Relaxed structures: BaCoF6

One point defect at a time was put into BaCoF6: F vacancy; Co vacancy; Ba vacancy. The perfect cell has 32 atoms. Its lattice was held, and the atoms relaxed.

A neutral F vacancy in BaCoF6 (R-3m), 32-atom cell, spin-polarized, relaxed in r2SCAN:
31
Lattice="-3.6924 6.3954 0 3.6924 6.3954 0 0 4.2636 -9.4855" pbc="T T T"
F -0.062 7.074 -9.354
F 1.228 9.308 -9.354
F -1.347 9.305 -9.338
Co -0.059 8.561 -8.24
F 1.26 7.799 -7.158
Ba -0.086 12.84 -7.172
F -1.308 7.808 -7.104
F -0.031 10.02 -7.104
F 2.279 11.475 -7.117
F -2.454 11.421 -7.037
F -0.04 15.601 -7.037
Co -0.173 4.363 -6.054
F 0.251 5.545 -4.705
F 2.504 7.081 -4.739
Ba 0.196 8.414 -4.714
F 2.708 9.801 -4.705
F -2.308 7.11 -4.644
F 0.073 11.234 -4.644
Co 0.069 12.751 -3.567
F 0.014 1.465 -2.474
F 2.431 5.651 -2.474
F -1.284 9.268 -2.454
F -2.374 5.634 -2.41
F 0.003 7.043 -2.318
F 1.287 9.267 -2.318
Ba -0.016 4.273 -2.249
Co -0.049 8.555 -1.238
F -1.364 7.836 -0.156
F -0.083 10.054 -0.156
Ba 3.648 6.421 -0.062
F 1.213 7.827 -0.09

A neutral F vacancy in BaCoF6 (R-3m), 32-atom cell, spin-polarized, relaxed in PBEsol (doubtful):
31
Lattice="-3.6484 6.3192 0 3.6484 6.3192 0 0 4.2128 -9.2465" pbc="T T T"
F -0.046 7.005 -9.096
F -1.287 9.169 -9.074
F 1.208 9.176 -9.096
Co -0.029 8.442 -8.022
F 1.238 7.711 -6.984
F 2.241 11.344 -6.957
Ba -0.07 12.679 -7.002
F -1.246 7.718 -6.934
F -0.01 9.859 -6.934
F -2.384 11.267 -6.876
F -0.005 15.389 -6.876
Co -0.156 4.303 -5.895
F 0.216 5.53 -4.567
F -2.348 7.028 -4.55
F 2.462 7.004 -4.591
Ba 0.165 8.33 -4.58
F 2.616 9.687 -4.567
F 0.036 11.158 -4.55
Co 0.041 12.615 -3.497
F 0.02 1.426 -2.439
F -2.38 5.587 -2.403
F 2.423 5.589 -2.439
F -1.256 9.151 -2.33
Ba -0.036 4.234 -2.17
F -0.001 6.985 -2.231
F 1.248 9.147 -2.231
Co -0.04 8.448 -1.201
F -1.312 7.745 -0.161
F -0.067 9.902 -0.161
Ba 3.632 6.329 -0.081
F 1.182 7.743 -0.108

A neutral Co vacancy in BaCoF6 (R-3m), 32-atom cell, spin-polarized, relaxed in r2SCAN:
{"group": "R-3m", "cell": {"a": 7.385, "c": 28.457}, "sites": [["Ba", "6c", 0, 0, 0.1154], ["Ba", "6c", 0, 0, 0.3732], ["Co", "3b", 0, 0, 0.5], ["Co", "6c", 0, 0, 0.2468], ["F", "18h", 0.071, 0.5355, 0.7122], ["F", "18h", 0.1099, 0.5549, 0.9501], ["F", "18h", 0.1107, 0.5554, 0.4566], ["F", "18h", 0.111, 0.5555, 0.203]]}

A neutral Co vacancy in BaCoF6 (R-3m), 32-atom cell, spin-polarized, relaxed in PBEsol:
{"group": "R-3m", "cell": {"a": 7.297, "c": 27.739}, "sites": [["Ba", "6c", 0, 0, 0.1089], ["Ba", "6c", 0, 0, 0.3716], ["Co", "3b", 0, 0, 0.5], ["Co", "6c", 0, 0, 0.2448], ["F", "18h", 0.0661, 0.533, 0.7075], ["F", "18h", 0.1079, 0.554, 0.2042], ["F", "18h", 0.1081, 0.5541, 0.4592], ["F", "18h", 0.1082, 0.5541, 0.949]]}

A neutral Ba vacancy in BaCoF6 (R-3m), 32-atom cell, spin-polarized, relaxed in r2SCAN:
{"group": "R-3m", "cell": {"a": 7.385, "c": 28.457}, "sites": [["Ba", "3b", 0, 0, 0.5], ["Ba", "6c", 0, 0, 0.2501], ["Co", "6c", 0, 0, 0.1257], ["Co", "6c", 0, 0, 0.3741], ["F", "18h", 0.0968, 0.5484, 0.5746], ["F", "18h", 0.1053, 0.5527, 0.8336], ["F", "18h", 0.1061, 0.553, 0.3289], ["F", "18h", 0.1063, 0.5531, 0.0805]]}

A neutral Ba vacancy in BaCoF6 (R-3m), 32-atom cell, spin-polarized, relaxed in PBEsol (doubtful):
{"group": "R-3m", "cell": {"a": 7.297, "c": 27.739}, "sites": [["Ba", "3b", 0, 0, 0.5], ["Ba", "6c", 0, 0, 0.2527], ["Co", "6c", 0, 0, 0.1263], ["Co", "6c", 0, 0, 0.3755], ["F", "18h", 0.1044, 0.5522, 0.5756], ["F", "18h", 0.1068, 0.5534, 0.0809], ["F", "18h", 0.1077, 0.5538, 0.8321], ["F", "18h", 0.1094, 0.5547, 0.3281]]}
